Relaxed crystal structures

Ho2S3 (Pnma), relaxed in HSE06+D3:
{"group": "Pnma", "cell": {"a": 10.438, "b": 3.787, "c": 10.198}, "sites": [["Ho", "4c", 0.011, 0.25, 0.1873], ["Ho", "4c", 0.1933, 0.25, 0.5029], ["S", "4c", 0.1196, 0.25, 0.9445], ["S", "4c", 0.2721, 0.25, 0.1987], ["S", "4c", 0.4544, 0.25, 0.8743]]}

BaSnS3 (Pnma), relaxed in HSE06+D3:
{"group": "Pnma", "cell": {"a": 8.4, "b": 3.874, "c": 14.377}, "sites": [["Ba", "4c", 0.0796, 0.25, 0.1737], ["Sn", "4c", 0.3321, 0.25, 0.9421], ["S", "4c", 0.2078, 0.25, 0.7894], ["S", "4c", 0.3395, 0.25, 0.5023], ["S", "4c", 0.4715, 0.25, 0.1016]]}

PbZrS3 (Pnma), relaxed in HSE06+D3:
{"group": "Pnma", "cell": {"a": 8.783, "b": 3.74, "c": 13.695}, "sites": [["Pb", "4c", 0.0029, 0.25, 0.1751], ["Zr", "4c", 0.1687, 0.25, 0.5515], ["S", "4c", 0.0133, 0.25, 0.3929], ["S", "4c", 0.1633, 0.25, 0.9887], ["S", "4c", 0.2779, 0.25, 0.7186]]}

TlTaS3 (Pnma), relaxed in HSE06+D3:
{"group": "Pnma", "cell": {"a": 9.039, "b": 3.467, "c": 14.023}, "sites": [["Tl", "4c", 0.0321, 0.25, 0.1718], ["Ta", "4c", 0.3383, 0.25, 0.9302], ["S", "4c", 0.2414, 0.25, 0.784], ["S", "4c", 0.3142, 0.25, 0.5012], ["S", "4c", 0.474, 0.25, 0.1011]]}

CuTaS3 (Pnma), relaxed in HSE06+D3:
{"group": "Pnma", "cell": {"a": 9.392, "b": 3.461, "c": 11.509}, "sites": [["Cu", "4c", 0.2222, 0.25, 0.2082], ["Ta", "4c", 0.3938, 0.25, 0.8676], ["S", "4c", 0.2793, 0.25, 0.4006], ["S", "4c", 0.4178, 0.25, 0.0964], ["S", "4c", 0.4289, 0.25, 0.6721]]}

CuTaS3 (Pnma), relaxed in r2SCAN+rVV10:
{"group": "Pnma", "cell": {"a": 9.474, "b": 3.495, "c": 11.737}, "sites": [["Cu", "4c", 0.226, 0.25, 0.212], ["Ta", "4c", 0.3935, 0.25, 0.8678], ["S", "4c", 0.2789, 0.25, 0.4003], ["S", "4c", 0.4183, 0.25, 0.0979], ["S", "4c", 0.4202, 0.25, 0.6739]]}

SrSnS3 (Pnma), relaxed in HSE06+D3:
{"group": "Pnma", "cell": {"a": 8.126, "b": 3.819, "c": 13.942}, "sites": [["Sr", "4c", 0.0815, 0.25, 0.176], ["Sn", "4c", 0.3276, 0.25, 0.9407], ["S", "4c", 0.1987, 0.25, 0.7835], ["S", "4c", 0.349, 0.25, 0.5042], ["S", "4c", 0.4715, 0.25, 0.1057]]}

Nd2S3 (Pnma), relaxed in HSE06+D3:
{"group": "Pnma", "cell": {"a": 7.369, "b": 3.998, "c": 15.395}, "sites": [["Nd", "4c", 0.1425, 0.25, 0.2039], ["Nd", "4c", 0.2658, 0.25, 0.9559], ["S", "4c", 0.0064, 0.25, 0.3899], ["S", "4c", 0.1461, 0.25, 0.7808], ["S", "4c", 0.3742, 0.25, 0.567]]}

Tb2Se3 (Pnma), relaxed in HSE06+D3:
{"group": "Pnma", "cell": {"a": 11.002, "b": 3.97, "c": 10.718}, "sites": [["Tb", "4c", 0.0134, 0.25, 0.1876], ["Tb", "4c", 0.195, 0.25, 0.501], ["Se", "4c", 0.1195, 0.25, 0.9438], ["Se", "4c", 0.2729, 0.25, 0.1994], ["Se", "4c", 0.4555, 0.25, 0.8755]]}

SrZrSe3 (Pnma), relaxed in HSE06+D3:
{"group": "Pnma", "cell": {"a": 8.736, "b": 3.91, "c": 14.307}, "sites": [["Sr", "4c", 0.0654, 0.25, 0.1769], ["Zr", "4c", 0.3313, 0.25, 0.9416], ["Se", "4c", 0.2065, 0.25, 0.7798], ["Se", "4c", 0.3415, 0.25, 0.5118], ["Se", "4c", 0.4751, 0.25, 0.11]]}
